Relaxed structures: GaAs/ZnS0.5Te0.5 on GaAs(110)

Each layer is strained to the substrate's lattice, and an alloy is one quasirandom cell.

A superlattice of the two layers (As32Ga32S16Te16Zn32), relaxed in r2SCAN:
128
Lattice="7.9917 0 0 0 11.302 0 0 0 32.3584" pbc="T T T"
Ga 3.991 0.02 0.996
Ga 0.01 0.057 1.017
As 1.986 4.225 0.97
As 6.014 4.224 1.009
Ga 0.008 5.638 1.047
As 1.98 9.949 0.979
As 6.018 9.949 0.975
Ga 3.997 5.567 1.151
As 0 1.482 3.002
As 4.002 1.479 2.971
Ga 1.993 2.885 2.999
Ga 6.004 2.898 3.034
As -0.001 7.147 2.97
As 4 7.142 3.012
Ga 1.999 8.565 2.993
Ga 5.997 8.574 2.993
Ga 0.003 0.052 4.991
Ga 3.996 0.069 4.975
As 2.003 4.312 4.989
As 5.992 4.317 5.017
Ga 0.003 5.724 4.973
Ga 3.996 5.736 5.011
As 2.004 9.95 5.007
As 5.991 9.953 5.006
As 0.003 1.484 6.984
As 3.995 1.488 6.973
Ga 1.997 2.902 6.989
Ga 5.997 2.897 7.005
As 0.003 7.13 6.977
As 3.995 7.132 7.009
Ga 1.999 8.545 7.007
Ga 5.995 8.539 6.995
Ga 0.001 0.078 8.99
Ga 3.997 0.073 8.968
As 1.996 4.298 8.999
As 5.997 4.299 9.009
Ga 0.001 5.716 8.974
Ga 3.996 5.708 8.993
As 1.997 9.966 9
As 5.997 9.968 8.975
As 4 1.469 10.975
As 7.989 1.466 11.006
Ga 1.998 2.873 10.994
Ga 5.995 2.888 11.012
As 4 7.143 10.968
As 7.988 7.141 10.961
Ga 1.998 8.549 10.997
Ga 5.995 8.562 10.969
Ga 0.007 5.724 12.948
Ga 0.004 0.066 13.023
Ga 3.994 0.082 12.989
As 2 4.318 12.97
As 5.991 4.314 13.004
Ga 3.988 5.734 12.955
As 2.003 9.953 13.015
As 5.991 9.952 12.979
Ga 1.99 2.869 14.935
Ga 6 8.392 14.856
As 0.023 1.465 15.032
As 3.972 1.473 14.989
Ga 6 2.824 14.952
As 0.016 7.041 14.987
As 3.979 7.045 14.998
Ga 1.988 8.471 14.964
Zn 3.998 5.445 16.821
Zn 0.014 5.484 16.837
S 6.022 4.149 16.904
S 1.95 9.873 16.918
Zn 3.808 11.287 16.871
Zn 0.145 0.12 17.037
S 1.977 4.147 16.951
Te 6.005 9.895 17.004
Zn 6.144 2.781 18.818
Zn 1.983 8.578 18.855
Te 3.949 1.421 19.043
S 0.056 1.451 19.01
Zn 1.857 2.94 19.036
Te 3.919 6.869 18.991
Te 0.049 6.878 19.058
Zn 5.972 8.382 19.093
Zn 0.019 0.315 21.099
Te 6.033 4.065 21.111
Zn 3.795 5.384 21.105
Te 1.948 9.895 21.121
S 1.915 4.042 21.167
Te 6.043 9.923 21.161
Zn 3.977 0.153 21.331
Zn 0.157 5.573 21.31
Zn 6.193 8.253 23.149
S 0.048 1.422 23.203
S 3.942 1.452 23.247
Zn 1.974 2.768 23.179
S 0.077 6.893 23.229
Te 3.966 6.91 23.18
Zn 6.011 2.618 23.28
Zn 1.85 8.426 23.293
Zn 3.829 11.263 25.046
S 1.957 4.083 25.143
S 6.061 4.077 25.109
Zn 0.021 5.423 25.061
S 1.935 9.913 25.102
Zn 0.139 0.118 25.178
Zn 4.014 5.256 25.172
Te 6.03 9.884 25.162
Zn 6.172 2.773 27.031
Zn 1.983 8.592 27.01
S 0.071 1.438 27.159
Te 3.963 1.42 27.216
Zn 1.858 2.936 27.223
Te 0.046 6.89 27.232
Te 3.924 6.873 27.207
Zn 5.973 8.414 27.284
Zn 0.019 0.3 29.247
S 1.91 4.041 29.34
Te 6.038 4.056 29.304
Zn 3.802 5.369 29.322
Te 1.95 9.894 29.271
Te 6.052 9.926 29.363
Zn 3.983 0.133 29.503
Zn 0.145 5.578 29.505
Te 3.993 6.999 31.332
S 0.027 1.4 31.378
S 3.971 1.426 31.441
Zn 1.976 2.784 31.376
S 0.039 6.955 31.419
Zn 6.013 2.671 31.512
Zn 6.192 8.424 31.476
Zn 1.842 8.462 31.458
